Relaxed structures: Pm-3m Ti3AlN(110) on Pm-3n Mo3Ga(110)

3 cells of Ti3AlN(110) on 2 of Mo3Ga(110), with [1-11] along [1-10]; the film is strained by −1.9% and −1.9% in the plane and +2.1% along its normal. The learned potential PET-MAD placed the film on the substrate, for up to three pairs of terminations. DFT then relaxed up to 6 Å on each side of the interface, with the rest of the substrate held and the rest of the film rigid, and the same atoms of each slab alone.

The interface (12 Al, 16 Ga, 48 Mo, 12 N and 36 Ti atoms), relaxed in r2SCAN+rVV10:
124
Lattice="0 6.9794 0 -9.8703 0 0 0 0 38.4" pbc="T T F"
Ga -7.403 3.519 6.858
Ga -2.468 3.519 6.858
Ga -9.862 6.951 6.854
Ga -4.926 6.951 6.854
Mo -4.938 4.271 7.645
Mo -0.002 4.271 7.645
Mo -7.396 6.199 7.651
Mo -2.461 6.199 7.651
Mo -6.165 1.745 8.549
Mo -1.229 1.745 8.549
Mo -8.635 1.746 8.55
Mo -3.7 1.746 8.55
Mo -7.4 4.431 9.358
Mo -2.465 4.431 9.358
Mo -9.867 6.039 9.354
Mo -4.932 6.039 9.354
Ga -7.399 0.002 10.246
Ga -2.464 0.002 10.246
Ga -9.867 3.489 10.246
Ga -4.932 3.489 10.246
Mo -9.869 0.881 11.096
Mo -4.934 0.881 11.096
Mo -7.4 2.61 11.097
Mo -2.465 2.61 11.097
Mo -8.636 5.234 11.967
Mo -6.169 5.234 11.967
Mo -3.701 5.234 11.967
Mo -1.234 5.234 11.967
Mo -7.403 0.872 12.84
Mo -2.468 0.872 12.84
Mo -4.935 2.617 12.84
Mo 0 2.617 12.84
Ga -4.935 0 13.712
Ga 0 0 13.712
Ga -7.403 3.49 13.712
Ga -2.468 3.49 13.712
Mo -4.936 4.366 14.592
Mo -0.001 4.367 14.573
Mo -7.401 6.102 14.574
Mo -2.466 6.101 14.593
Mo -8.638 1.744 15.436
Mo -3.702 1.744 15.456
Mo -1.24 1.735 15.459
Mo -6.162 1.755 15.458
Mo -2.476 4.349 16.342
Mo -7.409 4.363 16.318
Mo -9.861 6.107 16.316
Mo -4.922 6.117 16.342
Ga -7.426 0.03 17.134
Ga -9.842 3.458 17.135
Ga -2.504 0.011 17.183
Ga -4.894 3.473 17.187
Mo -4.964 0.934 18.142
Mo -0.007 0.883 18.123
Mo -2.443 2.549 18.145
Mo -7.399 2.604 18.115
Mo -6.189 5.248 18.738
Mo -1.24 5.186 18.731
Mo -8.637 5.25 18.941
Mo -3.704 5.239 19.069
Mo -7.23 0.674 19.735
Mo -0.146 2.832 19.741
Mo -2.213 0.55 19.836
Mo -5.166 2.946 19.857
Ti -4.583 0.606 20.989
Ti -2.739 2.946 20.995
Ti -7.856 3.057 21.124
Ti -9.366 0.553 21.168
Ti -0.921 5.156 21.196
Ti -6.393 5.387 21.216
Ti -3.657 5.281 22.252
Al -2.014 0.608 22.558
N -8.588 1.807 22.638
Al -5.298 2.983 22.571
N -2.038 4.122 22.562
N -5.276 6.447 22.572
Ti -6.913 0.703 22.663
Ti -0.4 2.898 22.699
Al -8.594 5.294 22.756
Ti -4.407 0.597 24.034
Ti -2.9 3.006 24.038
Ti -9.371 0.602 24.119
Ti -7.801 3.01 24.104
Ti -6.113 5.312 24.083
Ti -1.204 5.275 24.073
Ti -2.006 0.663 25.537
N -3.658 1.799 25.53
Ti -5.309 2.936 25.536
Al -3.658 5.288 25.55
Al -6.935 0.634 25.556
Al -0.381 2.965 25.559
N -6.927 4.129 25.567
Ti -8.595 5.288 25.646
N -0.392 6.447 25.564
Ti -9.418 0.632 27.045
Ti -4.486 0.629 27.041
Ti -7.776 2.956 27.041
Ti -2.838 2.958 27.045
Ti -6.128 5.285 27.045
Ti -1.196 5.282 27.041
Ti -6.954 0.631 28.45
Ti -0.374 2.957 28.45
Ti -3.664 5.284 28.45
Al -2.016 0.633 28.525
N -8.596 1.797 28.533
Al -5.306 2.959 28.525
N -2.016 4.124 28.533
Al -8.596 5.286 28.525
N -5.306 6.45 28.533
Ti -4.503 0.602 30.065
Ti -9.403 0.658 30.062
Ti -7.793 2.929 30.065
Ti -2.823 2.985 30.062
Ti -6.113 5.311 30.062
Ti -1.213 5.255 30.065
Al -6.953 0.632 31.293
Al -0.373 2.959 31.293
Al -3.663 5.285 31.293
N -3.657 1.792 31.418
N -6.947 4.119 31.418
N -0.366 6.445 31.418
Ti -2.016 0.629 31.639
Ti -5.306 2.956 31.639
Ti -8.597 5.282 31.639

The strained slab of Pm-3m Ti3AlN(110) alone (12 Al, 12 N and 36 Ti atoms), relaxed in r2SCAN+rVV10:
60
Lattice="0 6.9794 0 -9.8703 0 0 0 0 24" pbc="T T F"
Ti -4.513 0.612 6.757
Ti -9.382 0.65 6.76
Ti -7.803 2.939 6.757
Ti -2.802 2.977 6.76
Ti -6.092 5.303 6.76
Ti -1.223 5.265 6.757
Al -2.012 0.632 8.089
Al -5.302 2.958 8.089
Al -8.592 5.285 8.089
N -8.592 1.795 8.159
N -2.012 4.122 8.159
N -5.302 6.448 8.159
Ti -6.947 0.633 8.308
Ti -0.367 2.959 8.308
Ti -3.657 5.286 8.308
Ti -9.404 0.631 9.665
Ti -4.49 0.634 9.662
Ti -7.78 2.96 9.662
Ti -2.824 2.957 9.665
Ti -6.114 5.284 9.665
Ti -1.2 5.287 9.662
Al -6.949 0.63 11.136
Ti -2.014 0.63 11.145
N -3.658 1.794 11.139
Ti -5.304 2.956 11.145
Al -0.368 2.957 11.136
N -6.948 4.12 11.139
Ti -8.594 5.282 11.145
Al -3.658 5.283 11.136
N -0.368 6.447 11.139
Ti -9.417 0.628 12.634
Ti -4.484 0.626 12.63
Ti -7.774 2.952 12.63
Ti -2.836 2.955 12.634
Ti -6.127 5.281 12.634
Ti -1.194 5.279 12.63
Ti -6.953 0.627 14.039
Ti -0.373 2.954 14.039
Ti -3.663 5.28 14.039
Al -2.014 0.629 14.114
N -8.594 1.794 14.122
Al -5.304 2.956 14.114
N -2.014 4.12 14.122
Al -8.595 5.282 14.114
N -5.304 6.447 14.122
Ti -4.502 0.599 15.654
Ti -9.402 0.655 15.651
Ti -7.792 2.925 15.654
Ti -2.822 2.981 15.651
Ti -6.112 5.308 15.651
Ti -1.212 5.252 15.654
Al -6.952 0.629 16.882
Al -0.372 2.955 16.882
Al -3.662 5.282 16.882
N -3.655 1.789 17.007
N -6.945 4.116 17.007
N -0.365 6.442 17.007
Ti -2.015 0.626 17.228
Ti -5.305 2.953 17.228
Ti -8.595 5.279 17.228

The interface (12 Al, 16 Ga, 48 Mo, 12 N and 36 Ti atoms), relaxed in r2SCAN+rVV10:
124
Lattice="0 6.9794 0 -9.8703 0 0 0 0 38.4" pbc="T T F"
Ga -7.403 3.519 6.965
Ga -2.468 3.519 6.965
Ga -9.862 6.951 6.961
Ga -4.926 6.951 6.961
Mo -4.938 4.271 7.752
Mo -0.002 4.271 7.752
Mo -7.396 6.199 7.757
Mo -2.461 6.199 7.757
Mo -8.635 1.746 8.657
Mo -6.165 1.745 8.656
Mo -3.7 1.746 8.657
Mo -1.229 1.745 8.656
Mo -7.4 4.431 9.465
Mo -2.465 4.431 9.465
Mo -9.867 6.039 9.461
Mo -4.932 6.039 9.461
Ga -7.399 0.002 10.353
Ga -2.464 0.002 10.353
Ga -9.867 3.489 10.353
Ga -4.932 3.489 10.353
Mo -9.869 0.881 11.203
Mo -4.934 0.881 11.203
Mo -7.4 2.61 11.204
Mo -2.465 2.61 11.204
Mo -8.636 5.234 12.074
Mo -6.169 5.234 12.074
Mo -3.701 5.234 12.074
Mo -1.234 5.234 12.074
Mo -7.403 0.872 12.946
Mo -2.468 0.872 12.946
Mo -4.935 2.617 12.946
Mo 0 2.617 12.946
Ga -4.935 0 13.819
Ga 0 0 13.819
Ga -7.403 3.49 13.819
Ga -2.468 3.49 13.819
Mo -4.94 4.369 14.688
Mo -0.004 4.362 14.678
Mo -7.398 6.101 14.688
Mo -2.463 6.107 14.678
Mo -8.631 1.742 15.559
Mo -6.169 1.745 15.586
Mo -3.706 1.747 15.559
Mo -1.234 1.745 15.559
Mo -2.487 4.362 16.415
Mo -9.85 6.108 16.414
Mo -7.407 4.375 16.454
Mo -4.93 6.095 16.453
Ga -2.509 0.042 17.264
Ga -9.827 3.448 17.265
Ga -4.916 3.493 17.299
Ga -7.421 6.976 17.3
Mo -9.854 0.864 18.205
Mo -4.925 0.916 18.217
Mo -7.412 2.574 18.217
Mo -2.482 2.626 18.204
Mo -1.234 5.234 18.706
Mo -6.169 5.234 18.913
Mo -8.67 5.228 19.235
Mo -3.667 5.242 19.233
Mo -2.23 0.677 19.85
Mo -7.252 0.649 19.946
Mo -5.083 2.842 19.945
Mo -0.237 2.814 19.851
Ti -4.635 0.411 21.138
Ti -7.699 3.083 21.137
N -9.31 4.239 21.14
N -3.025 6.233 21.14
Al -9.58 0.583 21.174
Al -2.755 2.91 21.174
Ti -1.232 5.236 21.193
N -6.167 1.746 21.345
Al -6.167 5.236 21.437
Ti -3.657 5.081 22.643
Ti -8.677 5.394 22.641
Ti -2.119 0.511 22.691
Ti -0.343 2.983 22.692
Ti -7.113 0.69 22.782
Ti -5.219 2.804 22.779
N -1.232 1.746 24.106
Ti -6.167 5.235 24.111
Al -4.511 0.546 24.176
Al -7.823 2.947 24.176
N -4.513 4.066 24.206
Al -1.232 5.236 24.165
N -7.821 6.406 24.206
Ti -9.476 0.609 24.255
Ti -2.858 2.883 24.254
Ti -8.641 5.199 25.635
Ti -3.695 5.27 25.637
Ti -6.965 0.575 25.666
Ti -2.037 0.591 25.662
Ti -5.37 2.913 25.663
Ti -0.428 2.9 25.664
Al -9.456 0.584 27.138
Al -2.876 2.91 27.138
Al -6.166 5.237 27.138
Ti -4.523 0.583 27.152
N -6.167 1.747 27.153
Ti -7.813 2.909 27.152
N -9.457 4.074 27.153
Ti -1.233 5.235 27.152
N -2.877 6.4 27.153
Ti -6.987 0.587 28.625
Ti -2.055 0.582 28.627
Ti -5.345 2.908 28.627
Ti -0.406 2.913 28.625
Ti -8.635 5.235 28.627
Ti -3.697 5.24 28.625
Ti -9.456 0.589 30.072
N -1.231 1.752 30.079
Ti -2.875 2.916 30.072
N -4.521 4.079 30.079
Ti -6.165 5.242 30.072
N -7.811 6.405 30.079
Al -4.518 0.588 30.167
Al -7.808 2.915 30.167
Al -1.227 5.241 30.167
Ti -7.012 0.546 31.538
Ti -2.02 0.63 31.537
Ti -0.432 2.872 31.538
Ti -5.31 2.957 31.537
Ti -3.722 5.199 31.538
Ti -8.6 5.283 31.537

The strained slab of Pm-3m Ti3AlN(110) alone (12 Al, 12 N and 36 Ti atoms), relaxed in r2SCAN+rVV10:
60
Lattice="0 6.9794 0 -9.8703 0 0 0 0 24" pbc="T T F"
Ti -4.519 0.583 6.747
Ti -7.809 2.91 6.747
Ti -1.229 5.236 6.747
N -6.163 1.746 6.935
N -9.453 4.073 6.935
N -2.873 6.399 6.935
Al -9.454 0.584 7.09
Al -2.874 2.91 7.09
Al -6.164 5.237 7.09
Ti -7.001 0.567 8.33
Ti -2.037 0.601 8.329
Ti -5.327 2.928 8.329
Ti -0.421 2.893 8.33
Ti -3.711 5.219 8.33
Ti -8.617 5.254 8.329
Al -4.519 0.583 9.828
Al -7.809 2.91 9.828
Al -1.229 5.236 9.828
Ti -9.455 0.583 9.931
N -1.229 1.747 9.852
Ti -2.874 2.909 9.931
N -4.519 4.073 9.852
Ti -6.164 5.236 9.931
N -7.809 6.399 9.852
Ti -6.98 0.591 11.346
Ti -2.059 0.573 11.344
Ti -5.35 2.9 11.344
Ti -0.4 2.918 11.346
Ti -8.64 5.226 11.344
Ti -3.69 5.244 11.346
Al -9.453 0.585 12.828
Ti -4.52 0.583 12.841
N -6.164 1.748 12.843
Ti -7.811 2.91 12.841
Al -2.873 2.911 12.828
N -9.454 4.074 12.843
Al -6.163 5.238 12.828
Ti -1.23 5.236 12.841
N -2.874 6.401 12.843
Ti -6.984 0.588 14.315
Ti -2.052 0.583 14.317
Ti -5.342 2.909 14.317
Ti -0.404 2.914 14.315
Ti -8.633 5.236 14.317
Ti -3.694 5.241 14.315
Ti -9.453 0.59 15.762
N -1.228 1.753 15.768
Ti -2.873 2.917 15.762
N -4.518 4.08 15.768
Ti -6.163 5.243 15.762
N -7.808 6.406 15.768
Al -4.515 0.589 15.857
Al -7.805 2.916 15.857
Al -1.225 5.242 15.857
Ti -7.009 0.547 17.227
Ti -2.017 0.631 17.226
Ti -0.429 2.873 17.227
Ti -5.307 2.958 17.226
Ti -3.719 5.2 17.227
Ti -8.597 5.284 17.226

The interface (12 Al, 16 Ga, 48 Mo, 12 N and 36 Ti atoms), relaxed in r2SCAN+rVV10:
124
Lattice="0 6.9794 0 -9.8703 0 0 0 0 38.4" pbc="T T F"
Mo -9.629 4.204 6.909
Mo -4.694 4.204 6.909
Mo -7.174 6.259 6.912
Mo -2.239 6.259 6.912
Mo -8.676 1.71 7.785
Mo -3.741 1.71 7.785
Mo -6.204 1.786 7.785
Mo -1.269 1.786 7.785
Mo -7.412 4.4 8.373
Mo -2.477 4.4 8.373
Mo -4.948 6.07 8.369
Mo -0.012 6.07 8.369
Ga -4.938 3.509 9.434
Ga -0.003 3.509 9.434
Ga -7.407 6.964 9.432
Ga -2.472 6.964 9.432
Mo -4.936 0.866 10.257
Mo 0 0.866 10.257
Mo -7.401 2.624 10.258
Mo -2.466 2.624 10.258
Mo -8.635 5.236 11.127
Mo -6.168 5.235 11.129
Mo -3.7 5.236 11.127
Mo -1.233 5.235 11.129
Mo -7.403 0.872 11.989
Mo -2.468 0.872 11.989
Mo -4.935 2.617 11.989
Mo 0 2.617 11.989
Ga -4.935 0 12.861
Ga 0 0 12.861
Ga -7.403 3.49 12.861
Ga -2.468 3.49 12.861
Mo -4.935 4.362 13.734
Mo 0 4.362 13.734
Mo -7.403 6.107 13.734
Mo -2.468 6.107 13.734
Mo -8.636 1.745 14.59
Mo -6.166 1.743 14.596
Mo -3.7 1.745 14.6
Mo -1.234 1.746 14.596
Mo -7.391 4.368 15.473
Mo -2.472 4.37 15.475
Mo -4.926 6.098 15.475
Mo -0.006 6.101 15.473
Ga -7.407 0.002 16.324
Ga -9.86 3.488 16.324
Ga -2.477 0.005 16.355
Ga -4.922 3.485 16.355
Mo -4.945 0.858 17.232
Mo -0.019 0.876 17.208
Mo -7.38 2.615 17.209
Mo -2.453 2.633 17.232
Mo -8.633 5.235 18.076
Mo -6.162 5.247 18.066
Mo -3.698 5.235 18.134
Mo -1.235 5.222 18.067
Mo -7.408 0.837 18.896
Mo -9.859 2.654 18.896
Mo -2.472 0.881 18.962
Mo -4.922 2.608 18.962
Ga -7.378 3.545 19.765
Ga -0.018 6.925 19.764
Ga -2.459 3.524 19.861
Ga -4.936 6.946 19.861
Ti -4.927 4.265 20.849
Ti -9.752 4.406 20.834
Ti -7.517 6.066 20.833
Ti -2.473 6.207 20.85
Ti -6.381 1.692 21.29
Ti -1.014 1.799 21.29
Ti -3.698 1.746 21.794
N -2.107 0.542 22.433
N -5.29 2.951 22.433
N -8.634 5.236 22.415
Al -2.088 4.069 22.544
Al -5.307 6.404 22.543
Al -8.633 1.745 22.712
Ti -7.076 3.97 22.665
Ti -0.322 6.501 22.667
Ti -4.446 4.012 23.945
Ti -2.952 6.464 23.947
Ti -5.995 1.693 24.011
Ti -1.399 1.8 24.011
Ti -9.541 4.114 23.954
Ti -7.724 6.356 23.955
N -3.697 5.236 25.441
N -6.982 0.584 25.457
Ti -8.633 1.745 25.451
Al -3.698 1.746 25.527
N -0.412 2.909 25.458
Al -6.99 4.054 25.454
Ti -2.044 4.114 25.506
Ti -5.352 6.358 25.509
Al -0.406 6.417 25.454
Ti -1.232 1.744 26.95
Ti -4.522 4.07 26.95
Ti -7.812 6.396 26.95
Ti -6.164 1.746 26.954
Ti -9.455 4.073 26.954
Ti -2.874 6.399 26.954
N -2.052 0.585 28.442
Al -8.633 1.747 28.434
Ti -3.701 1.745 28.359
N -5.342 2.912 28.442
Ti -6.991 4.072 28.359
Al -2.052 4.074 28.434
N -8.632 5.238 28.442
Al -5.342 6.4 28.434
Ti -0.41 6.398 28.359
Ti -1.25 1.717 29.974
Ti -6.15 1.773 29.971
Ti -4.54 4.043 29.974
Ti -9.44 4.099 29.971
Ti -7.83 6.37 29.974
Ti -2.859 6.425 29.971
Al -3.7 1.747 31.201
Al -6.99 4.073 31.201
Al -0.41 6.399 31.201
N -6.983 0.581 31.327
N -0.403 2.907 31.327
N -3.693 5.233 31.327
Ti -8.633 1.744 31.548
Ti -2.053 4.07 31.548
Ti -5.343 6.397 31.548
